Relaxed structures: R-3m RbDyO2(10-14) on P42/mnm GeO2(110)

2 cells of RbDyO2(10-14) on 3 of GeO2(110), with [1-210] along [1-11]; the film is strained by +3.2% and −1.5% in the plane and −0.6% along its normal. The learned potential PET-MAD placed the film on the substrate, for up to three pairs of terminations. DFT then relaxed up to 6 Å on each side of the interface, with the rest of the substrate held and the rest of the film rigid, and the same atoms of each slab alone.

The interface (16 Dy, 36 Ge, 104 O and 16 Rb atoms), relaxed in r2SCAN+rVV10:
172
Lattice="2.8753 6.2219 0 -5.7505 6.2219 0 0 0 51.84" pbc="T T F"
O -0.003 0.003 6.52
O -2.878 6.225 6.52
O -0.003 6.225 6.52
O -1.438 1.957 7.618
O -1.44 4.259 7.609
O 1.436 4.259 7.609
Ge -4.315 6.22 7.594
Ge -1.44 6.22 7.594
Ge 1.435 6.22 7.594
O -4.314 8.179 7.618
O -1.438 8.179 7.618
O -1.44 10.481 7.609
Ge -0.002 3.109 7.904
Ge -2.877 9.331 7.904
Ge -0.002 9.331 7.904
O -2.875 6.217 8.96
O 0 6.217 8.96
O -2.875 12.438 8.96
O -2.876 3.111 9.701
O -0.001 3.111 9.701
O -2.876 9.333 9.701
Ge -2.876 6.221 10.832
Ge 0 6.221 10.832
Ge 2.875 6.221 10.832
Ge -1.438 3.11 10.941
Ge 1.437 3.11 10.941
O -4.313 4.997 10.89
O -1.438 4.997 10.89
O 1.438 4.997 10.89
O -4.313 7.445 10.886
O -1.438 7.445 10.886
O 1.437 7.445 10.886
Ge -1.438 9.332 10.941
O -2.875 3.111 12.098
O 0 3.111 12.098
O -2.875 9.333 12.098
O 0 0 12.788
O -2.875 6.222 12.788
O 0 6.222 12.788
O -1.438 1.901 13.998
Ge -2.875 3.111 13.998
Ge 0 3.111 13.998
O -1.438 4.321 13.998
O 1.438 4.321 13.998
Ge -4.313 6.222 13.998
Ge -1.438 6.222 13.998
Ge 1.438 6.222 13.998
O -4.313 8.123 13.998
O -1.438 8.123 13.998
Ge -2.875 9.333 13.998
O -1.438 10.543 13.998
O 0 0 15.209
O -2.875 6.222 15.209
O 0 6.222 15.209
O -2.875 3.111 15.899
O 0 3.111 15.899
O -2.875 9.333 15.899
Ge 0 0 17.109
Ge -1.438 3.111 17.109
Ge 1.438 3.111 17.109
O -4.313 5.012 17.109
O -1.438 5.012 17.109
O 1.438 5.012 17.109
Ge -2.875 6.222 17.109
Ge 0 6.222 17.109
O -4.313 7.432 17.109
O -1.438 7.432 17.109
O 1.438 7.432 17.109
Ge -1.438 9.333 17.109
O -2.875 3.111 18.319
O 0 3.111 18.319
O -2.875 9.333 18.319
O 0 0 19.01
O -2.875 6.222 19.01
O 0 6.222 19.01
Ge 1.439 6.223 20.131
O -1.439 1.89 20.245
Ge -0.003 3.117 20.229
O -1.436 4.319 20.212
O 1.439 4.334 20.225
Ge -4.258 6.221 20.242
Ge -1.491 6.223 20.233
O -4.316 8.131 20.239
O -1.435 8.125 20.24
O -1.443 10.545 20.221
Ge -2.878 3.121 20.258
Ge -2.871 9.335 20.265
O -2.869 6.204 21.45
O 0.005 6.219 21.395
O 2.87 6.215 21.404
O -0.013 3.152 22.127
O -2.88 3.147 22.163
O -2.857 9.393 22.181
Ge -5.729 6.245 23.17
Ge -0.022 6.247 23.15
Ge 1.427 3.127 23.416
Ge -1.426 3.157 23.422
O 1.435 5.089 23.477
O -4.326 7.413 23.454
O 1.437 7.399 23.484
Ge -1.417 9.368 23.516
O -1.407 5.109 23.593
O -1.385 7.439 23.565
O -4.366 5.088 23.664
Ge -2.875 6.297 23.982
O 0.014 3.116 24.556
O -2.815 3.178 24.593
O -2.918 9.301 24.597
O -2.944 6.393 25.743
Rb 0.49 7.26 26.451
Rb -1.122 4.103 26.703
Dy -3.428 8.696 26.811
Dy -4.84 5.363 26.955
O 1.747 4.594 27.113
O -1.399 9.476 27.057
O 0.36 1.344 27.151
O -4.847 5.524 29.141
O -3.497 8.627 29.127
Rb -1.841 6.214 29.344
Dy 0.184 1.498 29.368
Dy 1.617 4.598 29.414
Rb -0.475 9.277 29.458
O -0.467 3.704 29.615
O 0.958 6.773 29.622
O 0.1 1.538 31.695
O 1.538 4.649 31.695
Dy -0.572 3.722 31.926
Rb -4.167 5.281 31.929
Dy 0.866 6.833 31.926
Rb -2.729 8.392 31.929
O -1.243 5.909 32.158
O 0.195 9.02 32.158
O -0.671 3.738 34.233
O 0.766 6.849 34.233
Dy -1.343 5.923 34.464
Rb -4.939 7.482 34.467
Dy 0.095 9.034 34.464
Rb -3.501 10.593 34.467
O -3.452 4.998 34.697
O -2.014 8.109 34.697
O -1.443 5.939 36.772
O -0.005 9.05 36.772
Rb 0.04 3.46 37.005
Dy -3.552 5.012 37.003
Rb 1.478 6.571 37.005
Dy -2.114 8.123 37.003
O -4.223 7.199 37.235
O -2.786 10.31 37.235
O -3.652 5.028 39.31
O -2.214 8.139 39.31
Rb -2.168 2.55 39.544
Rb -0.731 5.661 39.544
Dy -4.324 7.213 39.541
Dy -2.886 10.324 39.541
O 0.756 3.177 39.773
O 2.194 6.288 39.773
O -4.428 7.26 41.857
O -2.99 10.371 41.857
Dy 0.685 3.21 42.108
Rb -3.021 4.804 42.101
Dy 2.123 6.321 42.108
Rb -1.583 7.915 42.101
O -1.448 2.303 42.287
O -0.01 5.414 42.287
O 0.509 3.288 44.383
O 1.947 6.399 44.383
Dy -1.653 2.39 44.468
Dy -0.216 5.501 44.468
O -2.211 4.534 44.709
O -0.773 7.645 44.709
Rb -3.796 7.026 44.966
Rb -2.358 10.137 44.966

The strained slab of R-3m RbDyO2(10-14) alone (16 Dy, 32 O and 16 Rb atoms), relaxed in r2SCAN+rVV10:
64
Lattice="2.8753 6.2219 0 -5.7505 6.2219 0 0 0 32" pbc="T T F"
Rb -1.042 4.196 6.839
Rb 0.398 7.307 6.834
O -2.646 6.682 7.054
O -1.208 9.793 7.055
Dy -4.641 5.716 7.299
Dy -3.204 8.827 7.299
O 0.394 1.703 7.372
O 1.831 4.814 7.372
O -4.836 5.801 9.458
O -3.399 8.912 9.458
Dy 0.211 1.784 9.647
Dy 1.649 4.895 9.647
Rb -1.832 6.422 9.662
Rb -0.396 9.533 9.664
O -0.422 3.956 9.874
O 1.016 7.067 9.874
O 0.145 1.815 11.962
O 1.582 4.926 11.962
Dy -0.527 4 12.193
Rb -4.122 5.559 12.196
Dy 0.911 7.11 12.193
Rb -2.685 8.669 12.196
O -2.636 3.075 12.426
O -1.198 6.186 12.426
O -0.627 4.015 14.501
O 0.811 7.126 14.501
Dy -2.736 3.089 14.732
Dy -1.298 6.2 14.732
Rb -4.894 7.759 14.734
Rb -3.456 10.87 14.734
O -3.407 5.276 14.964
O -1.97 8.387 14.964
O -2.836 3.105 17.039
O -1.398 6.216 17.039
Rb 0.085 3.738 17.273
Dy -3.507 5.289 17.27
Rb 1.523 6.848 17.273
Dy -2.07 8.4 17.27
O -4.179 7.476 17.502
O -2.741 10.587 17.502
O -3.607 5.305 19.577
O -2.17 8.416 19.577
Rb -2.124 2.827 19.811
Rb -0.686 5.938 19.811
Dy -4.279 7.49 19.808
Dy -2.841 10.601 19.808
O 0.801 3.455 20.04
O 2.238 6.566 20.04
O -4.383 7.537 22.124
O -2.946 10.648 22.124
Dy 0.73 3.487 22.375
Rb -2.977 5.082 22.368
Dy 2.168 6.598 22.375
Rb -1.539 8.193 22.368
O -1.403 2.58 22.555
O 0.034 5.691 22.555
O 0.554 3.565 24.65
O 1.991 6.676 24.65
Dy -1.609 2.668 24.736
Dy -0.171 5.779 24.736
O -2.166 4.811 24.977
O -0.729 7.922 24.977
Rb -3.751 7.303 25.233
Rb -2.314 10.414 25.233
